Relaxed structures: P-3m1 MgCl2(0001) on F-43m BeSe(110)

10 cells of MgCl2(0001) on 6 of BeSe(110), with [1-100] along [1-1-2]; the film is strained by +0.9% and −1.2% in the plane and −0.2% along its normal. The learned potential PET-MAD placed the film on the substrate, for up to three pairs of terminations. DFT then relaxed up to 6 Å on each side of the interface, with the rest of the substrate held and the rest of the film rigid, and the same atoms of each slab alone.

The interface (60 Be, 80 Cl, 40 Mg and 60 Se atoms), relaxed in r2SCAN+rVV10:
240
Lattice="3.6455 5.1555 0 -14.582 10.311 0 0 0 53.76" pbc="T T F"
Se 0.002 1.208 6.8
Se -7.289 6.363 6.8
Se -3.643 6.363 6.8
Se 0.002 6.363 6.8
Se -10.934 11.519 6.8
Se -7.289 11.519 6.8
Be -1.821 2.209 7.348
Be -9.112 7.365 7.348
Be -5.466 7.365 7.348
Be -1.821 7.365 7.348
Be -12.757 12.52 7.348
Be -9.112 12.52 7.348
Be 0.003 0.011 8.678
Se -5.467 3.871 8.74
Se -1.821 3.871 8.74
Se 1.824 3.871 8.74
Be -7.288 5.167 8.678
Be -3.643 5.167 8.678
Be 0.003 5.167 8.678
Se -12.758 9.027 8.74
Se -9.112 9.027 8.74
Se -5.467 9.027 8.74
Be -10.934 10.322 8.678
Be -7.288 10.322 8.678
Se 0.001 1.28 10.547
Se -7.29 6.436 10.547
Se -3.645 6.436 10.547
Se 0.001 6.436 10.547
Se -10.936 11.591 10.547
Se -7.29 11.591 10.547
Be -1.821 2.573 10.569
Be -9.112 7.729 10.569
Be -5.467 7.729 10.569
Be -1.821 7.729 10.569
Be -12.758 12.884 10.569
Be -9.112 12.884 10.569
Be 0 0 12.369
Se -5.468 3.867 12.369
Se -1.823 3.867 12.369
Se 1.823 3.867 12.369
Be -7.291 5.155 12.369
Be -3.646 5.155 12.369
Be 0 5.155 12.369
Se -12.759 9.022 12.369
Se -9.114 9.022 12.369
Se -5.468 9.022 12.369
Be -10.937 10.311 12.369
Be -7.291 10.311 12.369
Se 0 1.289 14.191
Be -1.823 2.578 14.191
Be 1.823 2.578 14.191
Se -7.291 6.444 14.191
Se -3.646 6.444 14.191
Se 0 6.444 14.191
Be -9.114 7.733 14.191
Be -5.468 7.733 14.191
Be -1.823 7.733 14.191
Se -10.937 11.6 14.191
Se -7.291 11.6 14.191
Be -9.114 12.889 14.191
Be 0 0 16.014
Se -5.468 3.867 16.014
Se -1.823 3.867 16.014
Se 1.823 3.867 16.014
Be -7.291 5.155 16.014
Be -3.646 5.155 16.014
Be 0 5.155 16.014
Se -12.759 9.022 16.014
Se -9.114 9.022 16.014
Se -5.468 9.022 16.014
Be -10.937 10.311 16.014
Be -7.291 10.311 16.014
Se 0 1.289 17.837
Be -1.823 2.578 17.837
Be 1.823 2.578 17.837
Se -7.291 6.444 17.837
Se -3.646 6.444 17.837
Se 0 6.444 17.837
Be -9.114 7.733 17.837
Be -5.468 7.733 17.837
Be -1.823 7.733 17.837
Se -10.937 11.6 17.837
Se -7.291 11.6 17.837
Be -9.114 12.889 17.837
Be 0 5.149 19.639
Be -3.645 5.152 19.64
Be 3.644 5.151 19.64
Be -10.937 10.306 19.639
Be -7.29 10.306 19.64
Be -3.644 10.308 19.639
Se -1.824 3.856 19.663
Se 1.823 3.855 19.667
Se -9.114 9.011 19.665
Se -5.466 9.013 19.662
Se -1.822 9.012 19.663
Se -9.114 14.168 19.658
Se -0.003 1.295 21.472
Be -1.827 2.584 21.533
Be 1.821 2.584 21.541
Se -3.643 6.449 21.473
Se -0.001 6.445 21.472
Se -7.285 6.453 21.471
Be -9.112 7.738 21.535
Be -5.462 7.744 21.531
Be -1.819 7.739 21.532
Se -10.936 11.603 21.473
Se -7.291 11.603 21.472
Be -9.114 12.894 21.521
Be -3.646 4.806 22.878
Be -0.004 4.803 22.878
Be -10.932 9.955 22.872
Be -7.288 9.959 22.877
Be -3.635 9.965 22.871
Be -10.943 15.118 22.875
Se -1.828 3.788 23.405
Se 1.818 3.792 23.413
Se -9.11 8.938 23.409
Se -1.819 8.942 23.403
Se -5.457 8.954 23.398
Se -9.118 14.101 23.384
Cl -0.401 4.07 26.74
Cl 2.879 5.614 26.744
Cl -3.371 6.13 26.688
Cl -0.064 7.668 26.7
Cl -3.023 9.756 26.749
Cl -6.304 8.193 26.799
Cl -9.185 10.274 26.836
Cl -5.924 11.802 26.795
Cl -12.066 12.304 26.791
Cl -8.792 13.867 26.863
Mg 0.43 2.181 28.127
Mg -2.499 4.239 28.067
Mg 0.789 5.794 28.103
Mg -5.427 6.296 28.122
Mg -2.139 7.843 28.067
Mg -8.344 8.355 28.18
Mg -5.067 9.905 28.158
Mg -11.245 10.435 28.219
Mg -7.965 11.97 28.217
Mg -10.879 14.039 28.169
Cl -1.659 2.359 29.47
Cl 1.623 3.912 29.505
Cl -4.561 4.393 29.454
Cl -1.298 5.957 29.451
Cl -7.481 6.45 29.53
Cl -4.186 7.994 29.484
Cl -13.336 10.619 29.547
Cl -10.386 8.53 29.579
Cl -7.113 10.066 29.56
Cl -10.043 12.155 29.579
Cl -0.448 4.041 32.611
Cl 2.833 5.588 32.611
Cl -3.364 6.104 32.611
Cl -0.083 7.65 32.611
Cl -6.281 8.166 32.611
Cl -3 9.713 32.611
Cl -9.197 10.228 32.611
Cl -5.916 11.775 32.611
Cl -12.114 12.29 32.611
Cl -8.833 13.837 32.611
Mg 0.401 2.148 33.979
Mg -2.516 4.21 33.979
Mg 0.765 5.757 33.979
Mg -5.432 6.272 33.979
Mg -2.151 7.819 33.979
Mg -8.348 8.335 33.979
Mg -5.067 9.881 33.979
Mg -11.265 10.397 33.979
Mg -7.984 11.943 33.979
Mg -10.9 14.006 33.979
Cl -1.667 2.317 35.345
Cl 1.614 3.864 35.345
Cl -4.583 4.38 35.345
Cl -1.302 5.926 35.345
Cl -7.5 6.442 35.345
Cl -4.219 7.988 35.345
Cl -10.416 8.504 35.345
Cl -7.135 10.051 35.345
Cl -13.332 10.566 35.345
Cl -10.052 12.113 35.345
Cl -0.448 4.041 38.444
Cl 2.833 5.588 38.444
Cl -3.364 6.104 38.444
Cl -0.083 7.65 38.444
Cl -6.281 8.166 38.444
Cl -3 9.713 38.444
Cl -9.197 10.228 38.444
Cl -5.916 11.775 38.444
Cl -12.114 12.29 38.444
Cl -8.833 13.837 38.444
Mg 0.401 2.148 39.812
Mg -2.516 4.21 39.812
Mg 0.765 5.757 39.812
Mg -5.432 6.272 39.812
Mg -2.151 7.819 39.812
Mg -8.348 8.335 39.812
Mg -5.067 9.881 39.812
Mg -11.265 10.397 39.812
Mg -7.984 11.943 39.812
Mg -10.9 14.006 39.812
Cl -1.667 2.317 41.178
Cl 1.614 3.864 41.178
Cl -4.583 4.38 41.178
Cl -1.302 5.926 41.178
Cl -7.5 6.442 41.178
Cl -4.219 7.988 41.178
Cl -10.416 8.504 41.178
Cl -7.135 10.051 41.178
Cl -13.332 10.566 41.178
Cl -10.052 12.113 41.178
Cl -0.469 4.019 44.246
Cl 2.812 5.566 44.246
Cl -3.385 6.082 44.246
Cl -0.104 7.628 44.246
Cl -6.301 8.144 44.246
Cl -3.02 9.69 44.246
Cl -9.218 10.206 44.246
Cl -5.937 11.752 44.246
Cl -12.134 12.268 44.246
Cl -8.853 13.815 44.246
Mg 0.379 2.127 45.612
Mg -2.537 4.189 45.612
Mg 0.744 5.736 45.612
Mg -5.454 6.252 45.612
Mg -2.173 7.798 45.612
Mg -8.37 8.314 45.612
Mg -5.089 9.861 45.612
Mg -11.286 10.376 45.612
Mg -8.005 11.923 45.612
Mg -10.922 13.985 45.612
Cl -1.687 2.296 46.987
Cl 1.594 3.843 46.987
Cl -4.603 4.358 46.987
Cl -1.322 5.905 46.987
Cl -7.52 6.42 46.987
Cl -4.239 7.967 46.987
Cl -10.436 8.483 46.987
Cl -7.155 10.029 46.987
Cl -13.352 10.545 46.987
Cl -10.072 12.091 46.987

The strained slab of P-3m1 MgCl2(0001) alone (80 Cl and 40 Mg atoms), relaxed in r2SCAN+rVV10:
120
Lattice="3.6455 5.1555 0 -14.582 10.311 0 0 0 33.6" pbc="T T F"
Cl -0.429 4.069 6.7
Cl 2.853 5.616 6.7
Cl -3.346 6.131 6.7
Cl -0.065 7.678 6.699
Cl -6.261 8.193 6.7
Cl -2.98 9.739 6.699
Cl -9.178 10.256 6.7
Cl -5.897 11.802 6.7
Cl -12.094 12.318 6.7
Cl -8.812 13.865 6.699
Mg 0.42 2.178 8.078
Mg -2.497 4.24 8.078
Mg 0.785 5.787 8.078
Mg -5.414 6.302 8.078
Mg -2.133 7.849 8.078
Mg -8.33 8.365 8.077
Mg -5.048 9.911 8.078
Mg -11.246 10.428 8.078
Mg -7.965 11.974 8.078
Mg -10.881 14.036 8.077
Cl -1.646 2.346 9.446
Cl 1.634 3.892 9.445
Cl -4.564 4.407 9.444
Cl -1.282 5.955 9.445
Cl -7.481 6.471 9.445
Cl -4.199 8.016 9.444
Cl -10.397 8.533 9.446
Cl -7.116 10.079 9.445
Cl -13.312 10.595 9.445
Cl -10.032 12.142 9.445
Cl -0.444 4.035 12.525
Cl 2.837 5.582 12.525
Cl -3.36 6.098 12.525
Cl -0.08 7.644 12.525
Cl -6.277 8.16 12.525
Cl -2.996 9.707 12.525
Cl -9.193 10.222 12.525
Cl -5.912 11.769 12.525
Cl -12.11 12.284 12.525
Cl -8.829 13.831 12.525
Mg 0.405 2.142 13.893
Mg -2.512 4.204 13.893
Mg 0.769 5.751 13.893
Mg -5.428 6.266 13.893
Mg -2.147 7.813 13.893
Mg -8.344 8.329 13.893
Mg -5.064 9.875 13.893
Mg -11.261 10.391 13.893
Mg -7.98 11.937 13.893
Mg -10.896 14 13.893
Cl -1.663 2.311 15.259
Cl 1.618 3.858 15.259
Cl -4.579 4.374 15.259
Cl -1.298 5.92 15.259
Cl -7.496 6.436 15.259
Cl -4.215 7.982 15.259
Cl -10.412 8.498 15.259
Cl -7.131 10.045 15.259
Cl -13.329 10.56 15.259
Cl -10.048 12.107 15.259
Cl -0.444 4.035 18.358
Cl 2.837 5.582 18.358
Cl -3.36 6.098 18.358
Cl -0.08 7.644 18.358
Cl -6.277 8.16 18.358
Cl -2.996 9.707 18.358
Cl -9.193 10.222 18.358
Cl -5.912 11.769 18.358
Cl -12.11 12.284 18.358
Cl -8.829 13.831 18.358
Mg 0.405 2.142 19.726
Mg -2.512 4.204 19.726
Mg 0.769 5.751 19.726
Mg -5.428 6.266 19.726
Mg -2.147 7.813 19.726
Mg -8.344 8.329 19.726
Mg -5.064 9.875 19.726
Mg -11.261 10.391 19.726
Mg -7.98 11.937 19.726
Mg -10.896 14 19.726
Cl -1.663 2.311 21.092
Cl 1.618 3.858 21.092
Cl -4.579 4.374 21.092
Cl -1.298 5.92 21.092
Cl -7.496 6.436 21.092
Cl -4.215 7.982 21.092
Cl -10.412 8.498 21.092
Cl -7.131 10.045 21.092
Cl -13.329 10.56 21.092
Cl -10.048 12.107 21.092
Cl -0.465 4.013 24.16
Cl 2.816 5.56 24.16
Cl -3.381 6.075 24.16
Cl -0.1 7.622 24.16
Cl -6.297 8.138 24.16
Cl -3.017 9.684 24.16
Cl -9.214 10.2 24.16
Cl -5.933 11.746 24.16
Cl -12.13 12.262 24.16
Cl -8.849 13.809 24.16
Mg 0.383 2.121 25.526
Mg -2.533 4.184 25.526
Mg 0.748 5.73 25.526
Mg -5.45 6.246 25.526
Mg -2.169 7.792 25.526
Mg -8.366 8.308 25.526
Mg -5.085 9.854 25.526
Mg -11.282 10.37 25.526
Mg -8.002 11.917 25.526
Mg -10.918 13.979 25.526
Cl -1.683 2.29 26.901
Cl 1.598 3.837 26.901
Cl -4.599 4.352 26.901
Cl -1.318 5.899 26.901
Cl -7.516 6.414 26.901
Cl -4.235 7.961 26.901
Cl -10.432 8.477 26.901
Cl -7.151 10.023 26.901
Cl -13.349 10.539 26.901
Cl -10.068 12.085 26.901
